Relaxed structures from a DFT study of the etch step CHF3(g) → CHF2 (on 1 Hf and 1 O) + F (on 2 Hf) (CHF3 breaking its C-F bond) on bare monoclinic HfO2(001)

They can include metastable forms and reference structures, such as a clean host or a free molecule. Learned potentials proposed many of the starting structures, and made any amorphous part.

A slab (CF3HHf32O64), relaxed in r2SCAN+rVV10 with the first 24 atoms held:
101
Lattice="10.179 0 0 0 10.3684 0 0 0 25" pbc="T T F"
O 4.043 3.686 6
O 9.132 3.686 6
O 4.043 8.87 6
O 9.132 8.87 6
O 1.29 1.035 6.263
O 6.38 1.035 6.263
O 1.29 6.219 6.263
O 6.38 6.219 6.263
Hf 2.806 4.949 6.895
Hf 7.896 4.949 6.895
Hf 2.806 10.133 6.895
Hf 7.896 10.133 6.895
Hf 0.106 2.399 7.099
Hf 5.196 2.399 7.099
Hf 0.106 7.583 7.099
Hf 5.196 7.583 7.099
O 1.55 3.67 7.667
O 6.64 3.67 7.667
O 1.55 8.854 7.667
O 6.64 8.854 7.667
O 3.633 1.3 7.998
O 8.723 1.3 7.998
O 3.633 6.484 7.998
O 8.723 6.484 7.998
O 3.924 3.965 8.595
O 9.014 3.968 8.595
O 3.923 9.152 8.597
O 9.016 9.15 8.592
O 0.875 1.598 8.985
O 5.962 1.602 8.987
O 0.874 6.784 8.984
O 5.964 6.784 8.986
Hf 2.461 2.817 9.474
Hf 7.551 2.818 9.471
Hf 2.459 8.001 9.473
Hf 7.552 8 9.47
Hf 4.742 0.241 9.818
Hf 9.834 0.238 9.817
Hf 4.745 5.421 9.816
Hf 9.832 5.426 9.818
O 1.226 4.18 10.292
O 6.318 4.176 10.294
O 1.224 9.357 10.299
O 6.321 9.368 10.285
O 3.194 1.322 10.729
O 8.288 1.325 10.724
O 3.198 6.506 10.722
O 8.286 6.508 10.723
O 3.584 3.859 11.211
O 8.673 3.866 11.21
O 3.583 9.049 11.214
O 8.681 9.051 11.205
O 0.465 1.014 11.647
O 0.469 6.205 11.645
O 5.551 6.188 11.648
O 5.55 1.007 11.652
Hf 7.13 4.95 12.121
Hf 2.043 4.955 12.115
Hf 2.043 10.138 12.123
Hf 7.13 10.132 12.112
Hf 4.316 2.368 12.476
Hf 9.407 2.375 12.462
Hf 4.322 7.556 12.463
Hf 9.421 7.569 12.469
O 0.807 3.604 12.946
O 5.925 8.754 12.926
O 5.903 3.591 12.952
O 0.827 8.786 12.973
O 7.937 1.227 13.341
O 2.853 6.415 13.339
O 7.953 6.414 13.338
O 2.851 1.218 13.357
O 3.145 3.895 13.922
O 8.233 3.896 13.933
O 3.163 9.075 13.949
O 8.254 9.074 13.915
O 0.13 1.533 14.274
O 5.21 1.534 14.294
O 0.143 6.731 14.286
O 5.22 6.719 14.278
Hf 1.572 2.816 14.826
Hf 6.663 2.801 14.838
Hf 6.692 7.974 14.816
Hf 1.592 7.993 14.862
Hf 9.039 0.255 15.028
Hf 3.968 5.424 15.034
Hf 9.064 5.434 15.034
Hf 3.961 0.235 15.075
O 5.565 9.378 15.628
O 0.39 4.165 15.68
O 5.484 4.162 15.678
O 0.378 9.366 15.695
O 7.827 1.523 15.941
O 2.722 1.563 15.942
O 2.703 6.643 15.933
O 7.829 6.685 15.937
F 3.039 9.343 16.882
H 1.553 0.19 17.533
C 2.287 9.887 17.964
F 1.771 8.848 18.584
F 3.167 0.117 18.74

A slab (CF3HHf32O64), relaxed in r2SCAN+rVV10 with the first 24 atoms held:
101
Lattice="10.179 0 0 0 10.3684 0 0 0 25" pbc="T T F"
O 4.043 3.686 6
O 9.132 3.686 6
O 4.043 8.87 6
O 9.132 8.87 6
O 1.29 1.035 6.263
O 6.38 1.035 6.263
O 1.29 6.219 6.263
O 6.38 6.219 6.263
Hf 2.806 4.949 6.895
Hf 7.896 4.949 6.895
Hf 2.806 10.133 6.895
Hf 7.896 10.133 6.895
Hf 0.106 2.399 7.099
Hf 5.196 2.399 7.099
Hf 0.106 7.583 7.099
Hf 5.196 7.583 7.099
O 1.55 3.67 7.667
O 6.64 3.67 7.667
O 1.55 8.854 7.667
O 6.64 8.854 7.667
O 3.633 1.3 7.998
O 8.723 1.3 7.998
O 3.633 6.484 7.998
O 8.723 6.484 7.998
O 3.924 3.967 8.596
O 9.015 3.966 8.593
O 3.924 9.15 8.594
O 9.014 9.151 8.595
O 0.875 1.599 8.983
O 5.964 1.6 8.985
O 0.875 6.783 8.986
O 5.963 6.785 8.986
Hf 2.46 2.816 9.472
Hf 7.551 2.817 9.472
Hf 2.461 8.001 9.474
Hf 7.55 8.002 9.472
Hf 4.745 0.238 9.816
Hf 9.832 0.241 9.816
Hf 4.743 5.425 9.818
Hf 9.834 5.422 9.818
O 1.225 4.174 10.297
O 6.32 4.183 10.288
O 1.225 9.362 10.292
O 6.317 9.361 10.295
O 3.198 1.322 10.723
O 8.287 1.325 10.723
O 3.194 6.505 10.728
O 8.288 6.508 10.725
O 3.585 3.864 11.211
O 8.68 3.867 11.207
O 3.583 9.043 11.209
O 8.671 9.051 11.211
O 0.47 1.02 11.642
O 5.553 1.009 11.645
O 0.465 6.196 11.65
O 5.553 6.196 11.648
Hf 2.044 4.951 12.122
Hf 7.132 4.954 12.115
Hf 2.044 10.139 12.114
Hf 7.127 10.134 12.122
Hf 4.322 2.375 12.463
Hf 9.422 2.382 12.465
Hf 4.316 7.551 12.474
Hf 9.409 7.561 12.463
O 5.916 3.583 12.933
O 0.804 8.794 12.948
O 0.831 3.592 12.964
O 5.9 8.776 12.954
O 2.855 1.231 13.342
O 7.953 1.233 13.339
O 7.935 6.421 13.343
O 2.853 6.399 13.354
O 3.156 3.895 13.946
O 8.247 3.903 13.915
O 3.142 9.079 13.913
O 8.231 9.084 13.936
O 0.147 1.539 14.283
O 5.234 1.525 14.268
O 0.13 6.723 14.276
O 5.218 6.703 14.291
Hf 6.69 2.797 14.81
Hf 1.566 8.01 14.834
Hf 6.671 7.972 14.835
Hf 1.593 2.808 14.856
Hf 3.983 0.228 15.02
Hf 9.058 0.255 15.037
Hf 9.053 5.437 15.037
Hf 3.942 5.436 15.077
O 0.37 4.158 15.664
O 5.528 4.156 15.661
O 5.491 9.344 15.674
O 0.384 9.366 15.684
O 2.761 1.48 15.947
O 7.821 1.513 15.939
O 7.821 6.697 15.944
O 2.744 6.785 15.926
F 2.983 4.186 16.894
H 4.315 2.771 17.469
C 3.68 3.518 17.932
F 4.351 4.455 18.572
F 2.753 3.013 18.714

A slab (CF3HHf32O64), relaxed in r2SCAN+rVV10 with the first 24 atoms held:
101
Lattice="10.179 0 0 0 10.3684 0 0 0 25" pbc="T T F"
O 4.043 3.686 6
O 9.132 3.686 6
O 4.043 8.87 6
O 9.132 8.87 6
O 1.29 1.035 6.263
O 6.38 1.035 6.263
O 1.29 6.219 6.263
O 6.38 6.219 6.263
Hf 2.806 4.949 6.895
Hf 7.896 4.949 6.895
Hf 2.806 10.133 6.895
Hf 7.896 10.133 6.895
Hf 0.106 2.399 7.099
Hf 5.196 2.399 7.099
Hf 0.106 7.583 7.099
Hf 5.196 7.583 7.099
O 1.55 3.67 7.667
O 6.64 3.67 7.667
O 1.55 8.854 7.667
O 6.64 8.854 7.667
O 3.633 1.3 7.998
O 8.723 1.3 7.998
O 3.633 6.484 7.998
O 8.723 6.484 7.998
O 3.924 3.967 8.596
O 9.016 3.967 8.591
O 3.924 9.15 8.595
O 9.014 9.151 8.594
O 0.875 1.6 8.983
O 5.963 1.601 8.987
O 0.875 6.784 8.986
O 5.962 6.786 8.987
Hf 2.46 2.817 9.473
Hf 7.552 2.817 9.47
Hf 2.46 8.002 9.474
Hf 7.551 8.001 9.472
Hf 4.744 0.238 9.818
Hf 9.833 0.241 9.816
Hf 4.743 5.425 9.818
Hf 9.834 5.422 9.817
O 1.228 4.178 10.295
O 6.322 4.185 10.284
O 1.226 9.362 10.293
O 6.317 9.362 10.293
O 3.197 1.323 10.725
O 8.286 1.325 10.724
O 3.194 6.505 10.729
O 8.287 6.508 10.725
O 3.586 3.865 11.214
O 8.681 3.867 11.201
O 3.582 9.045 11.212
O 8.673 9.049 11.21
O 0.468 1.017 11.641
O 0.464 6.197 11.649
O 5.548 1.002 11.651
O 5.55 6.192 11.652
Hf 7.133 4.95 12.113
Hf 2.046 4.957 12.12
Hf 2.041 10.138 12.118
Hf 7.129 10.133 12.12
Hf 4.322 2.374 12.465
Hf 9.416 2.381 12.462
Hf 4.316 7.552 12.475
Hf 9.408 7.559 12.466
O 5.927 3.567 12.923
O 0.808 8.785 12.95
O 0.832 3.592 12.956
O 5.902 8.776 12.951
O 2.852 1.232 13.345
O 7.948 1.231 13.338
O 7.935 6.415 13.345
O 2.85 6.405 13.356
O 8.255 3.896 13.907
O 3.144 9.082 13.922
O 8.233 9.08 13.933
O 3.162 3.897 13.95
O 0.146 1.534 14.269
O 5.216 1.541 14.287
O 0.13 6.714 14.28
O 5.212 6.717 14.288
Hf 1.583 2.813 14.839
Hf 6.699 2.791 14.811
Hf 1.578 7.99 14.835
Hf 6.664 7.983 14.837
Hf 3.967 0.238 15.033
Hf 9.069 0.246 15.032
Hf 9.04 5.439 15.037
Hf 3.966 5.426 15.08
O 5.581 4.204 15.623
O 0.359 4.149 15.67
O 0.396 9.353 15.682
O 5.48 9.35 15.675
O 7.842 1.507 15.937
O 7.82 6.712 15.943
O 2.751 6.759 15.935
O 2.701 1.462 15.952
F 3.011 4.103 16.916
F 4.495 2.922 18.035
H 2.533 2.524 18.073
C 3.249 3.342 18.079
F 3.097 4.179 19.089
